Relaxed surfaces of Ca4Ti3O10 (Pbca)

Miller indices refer to the conventional cell with roughly a = 5.4 Å, b = 5.5 Å, c = 27.2 Å. A slab's termination, or an adsorbate's site, needn't be the most stable one. Unless it was free, the lattice is the bulk crystal's, which may come from another functional.

A (001) slab (16 Ca, 40 O and 12 Ti atoms), relaxed in r2SCAN:
68
Lattice="5.3919 0 0 0 5.4531 0 0 0 39.9934" pbc="T T F"
O 2.335 2.588 7.534
O 0.361 5.314 7.534
Ca 2.601 0.277 7.747
Ca 0.095 3.003 7.747
O 4.295 1.606 9.139
O 3.793 4.333 9.139
Ti 5.391 0.066 9.383
Ti 2.697 2.792 9.383
O 1.597 1.09 9.703
O 1.099 3.816 9.703
O 4.993 0.104 11.339
O 3.095 2.831 11.339
Ca 0.03 2.496 11.383
Ca 2.666 5.222 11.383
O 1.569 1.155 12.949
O 1.126 3.881 12.949
Ti 2.705 2.689 13.238
Ti 5.383 5.415 13.238
O 4.264 1.598 13.534
O 3.824 4.325 13.534
Ca 2.72 0.199 15.131
O 2.303 2.637 15.147
Ca 5.368 2.925 15.131
O 0.393 5.363 15.147
O 4.256 1.593 16.78
O 3.832 4.319 16.78
Ti 2.7 2.677 17.084
Ti 5.388 5.403 17.084
O 1.562 1.158 17.327
O 1.134 3.885 17.327
Ca 5.353 2.502 18.785
Ca 2.735 5.229 18.785
O 5.045 0.106 18.98
O 3.042 2.832 18.98
O 2.349 0.106 21.014
O 0.347 2.832 21.014
Ca 2.657 2.502 21.209
Ca 0.039 5.229 21.209
O 4.258 1.158 22.666
O 3.83 3.885 22.666
Ti 0.004 2.677 22.909
Ti 2.692 5.403 22.909
O 1.56 1.593 23.213
O 1.136 4.319 23.213
O 4.999 2.637 24.846
O 3.089 5.363 24.846
Ca 0.024 0.199 24.863
Ca 2.672 2.925 24.863
O 1.568 1.598 26.459
O 1.128 4.325 26.459
Ti 0.009 2.689 26.755
Ti 2.687 5.415 26.755
O 4.265 1.155 27.044
O 3.822 3.881 27.044
Ca 2.726 2.496 28.611
Ca 5.362 5.222 28.611
O 2.297 0.104 28.654
O 0.399 2.831 28.654
O 4.293 1.09 30.29
O 3.795 3.816 30.29
Ti 2.695 0.066 30.611
Ti 0.001 2.792 30.611
O 1.599 1.606 30.854
O 1.097 4.333 30.854
Ca 5.297 0.277 32.246
Ca 2.791 3.003 32.246
O 5.031 2.588 32.459
O 3.057 5.314 32.459

A (010) slab (32 Ca, 80 O and 24 Ti atoms), relaxed in r2SCAN:
136
Lattice="5.3919 0 0 0 27.0072 0 0 0 25.5174" pbc="T T F"
O 1.728 13.546 7.733
O 1.688 17.179 7.71
O 4.383 23.332 7.71
O 4.424 26.965 7.733
O 4.448 3.883 7.757
O 1.752 9.62 7.757
O 4.993 15.336 8.328
O 2.297 25.175 8.328
Ca 0.112 1.905 8.447
Ca 2.807 11.599 8.447
O 2.598 1.907 8.466
O 5.293 11.597 8.466
O 2.377 5.642 8.582
O 5.073 7.862 8.582
Ti 0.23 13.535 8.645
Ti 2.926 26.975 8.645
Ti 2.943 3.865 8.689
Ti 0.247 9.639 8.689
Ti 0.217 17.181 8.669
Ca 2.575 19.083 8.7
Ca 5.271 21.428 8.7
Ti 2.913 23.33 8.669
Ca 0.125 5.601 8.832
Ca 2.821 7.902 8.832
Ca 2.774 15.358 8.803
O 0.12 19.142 8.765
O 2.816 21.369 8.765
Ca 0.079 25.152 8.803
O 3.737 17.417 9.724
O 1.041 23.094 9.724
O 1.025 0.228 9.776
O 1.044 3.58 9.826
O 3.739 9.924 9.826
O 3.721 13.276 9.776
O 3.725 3.948 10.34
O 1.029 9.556 10.34
O 1.009 13.704 10.294
O 1.039 16.948 10.286
O 3.735 23.562 10.286
O 3.705 26.807 10.294
Ca 2.653 1.892 11.202
Ca 5.349 11.611 11.202
Ca 0.038 19 11.174
Ca 2.734 21.51 11.174
Ti 0.081 0.034 11.346
O 0.26 5.753 11.306
O 2.956 7.75 11.306
Ti 2.777 13.469 11.346
O 3.027 15.385 11.325
Ti 2.785 17.293 11.326
O 2.347 19.233 11.282
O 5.043 21.278 11.282
Ti 0.089 23.218 11.326
O 0.331 25.125 11.325
Ti 0.063 3.825 11.37
Ti 2.759 9.679 11.37
O 4.968 1.904 11.514
O 2.272 11.6 11.514
Ca 2.646 5.518 11.642
Ca 5.342 7.985 11.642
Ca 0.036 15.34 11.685
Ca 2.732 25.17 11.685
O 1.53 0.304 12.509
O 4.226 13.199 12.509
O 4.201 17.592 12.501
O 1.505 22.918 12.501
O 1.518 3.574 12.559
O 4.214 9.93 12.559
O 4.201 4.089 13.017
O 1.505 9.415 13.017
O 1.53 13.808 13.008
O 1.518 17.077 12.959
O 4.214 23.434 12.959
O 4.226 26.703 13.008
Ca 0.036 1.837 13.832
Ca 2.732 11.667 13.832
Ca 2.646 19.022 13.875
Ca 5.342 21.489 13.875
O 4.968 15.408 14.003
O 2.272 25.103 14.003
Ti 0.063 17.329 14.148
Ti 2.759 23.182 14.148
O 3.027 1.882 14.193
Ti 2.785 3.789 14.191
O 2.347 5.729 14.236
O 5.043 7.774 14.236
Ti 0.089 9.714 14.191
O 0.331 11.622 14.193
Ti 0.081 13.538 14.171
O 0.26 19.257 14.211
O 2.956 21.254 14.211
Ti 2.777 26.973 14.171
Ca 0.038 5.497 14.344
Ca 2.734 8.007 14.344
Ca 2.653 15.396 14.315
Ca 5.349 25.115 14.315
O 1.009 0.2 15.224
O 1.039 3.445 15.232
O 3.735 10.059 15.232
O 3.705 13.304 15.224
O 3.725 17.451 15.177
O 1.029 23.059 15.177
O 1.025 13.731 15.742
O 1.044 17.084 15.692
O 3.739 23.427 15.692
O 3.721 26.779 15.742
O 3.737 3.914 15.793
O 1.041 9.59 15.793
Ca 2.774 1.855 16.714
Ca 0.079 11.649 16.714
Ca 0.125 19.105 16.686
Ca 2.821 21.406 16.686
Ti 0.217 3.677 16.848
O 0.12 5.639 16.753
Ca 2.575 5.58 16.817
O 2.816 7.865 16.753
Ca 5.271 7.924 16.817
Ti 2.913 9.826 16.848
Ti 2.943 17.369 16.828
Ti 0.247 23.142 16.828
Ti 0.23 0.032 16.872
Ti 2.926 13.472 16.872
O 2.377 19.146 16.935
O 5.073 21.365 16.935
Ca 0.112 15.409 17.071
O 2.598 15.41 17.052
Ca 2.807 25.102 17.071
O 5.293 25.1 17.052
O 4.993 1.832 17.189
O 2.297 11.672 17.189
O 1.728 0.043 17.785
O 1.688 3.675 17.808
O 4.383 9.828 17.808
O 4.424 13.461 17.785
O 4.448 17.387 17.761
O 1.752 23.124 17.761
